Computed properties of Ca4Rh4SnSi2GeN4 (Pm)

Ca4Rh4SnSi2GeN4 was modelled from CaRhSiN (P4/nmm; itself a constructed crystal) by making a 2 + 2 superlattice of Si and Ge (100) planes (on the ordered crystal's own axes), then replacing 50% of the Ge by Sn in an ordered pattern.

How was it computed?
We optimised the atoms and lattice with plane-wave r2SCAN, keeping the symmetry. For comparison we relaxed it with the hybrid HSE06.

Computing times, on virtual CPUs of a shared AMD EPYC server
Method | k-points | One run
r2SCAN | 8×4×4 | 4.3 min on 1 CPU
r2SCAN+D3(BJ) | 8×4×4 | 2.4 min on 1 CPU
HSE03 | 8×4×4 | 1.9 min on 8 CPUs
HSE06 | 8×4×4 | 2 min on 8 CPUs
One run is the wall time to compute the 16-atom cell from scratch, at fixed geometry with those k-points, plus any analysis of its bands, orbitals and charges, which differs between methods.

HSE06 tends to make a metal's bands too wide and its moments too large, so a GGA is often nearer to measurement. The density of states is a broadened average over interpolated bands, and can be 20% or more from the value at the Fermi level itself.

Where are the atoms?
The crystal is monoclinic, Pm (No. 6), with a = 7.819 Å, b = 3.905 Å, c = 8.718 Å, β = 90.2°. Its sites are N 1a (0.761, 0, 0.391), 1a (0.248, 0, 0.354), 1b (0.018, 1/2, 0.644), 1b (0.481, 1/2, 0.630); Sn 1a (0.753, 0, 0.162); Si 1a (0.247, 0, 0.160), 1b (0.009, 1/2, 0.836); Ge 1b (0.490, 1/2, 0.835); Ca 1a (0.750, 0, 0.648), 1a (0.250, 0, 0.631), 1b (0.001, 1/2, 0.379), 1b (0.492, 1/2, 0.370); Rh 1a (0.011, 0, 0.985), 1a (0.487, 0, 0.996), 1b (0.754, 1/2, 0.973), 1b (0.247, 1/2, 0.007).

What is known of its stability?
At 0 K, PBEsol in a DFT program finds no imaginary vibration at the zone centre. Its r2SCAN energy of mixing from Ca2Rh2SiGeN2 and Ca2Rh2SnSiN2 in the P21/m structure is +3 meV/atom.

What does the calculation predict?
Property | Method and value
Formation energy (eV/atom) | r2SCAN gives −0.920, HSE06 gives −0.877
Volume per atom (Å³) | r2SCAN gives 16.64, HSE06 gives 16.62
Density of states within 0.4 eV of E_F (states/eV per atom) | r2SCAN gives 0.21, HSE06 gives 0.14

It has no band gap in r2SCAN. It has none in HSE03 or HSE06 either.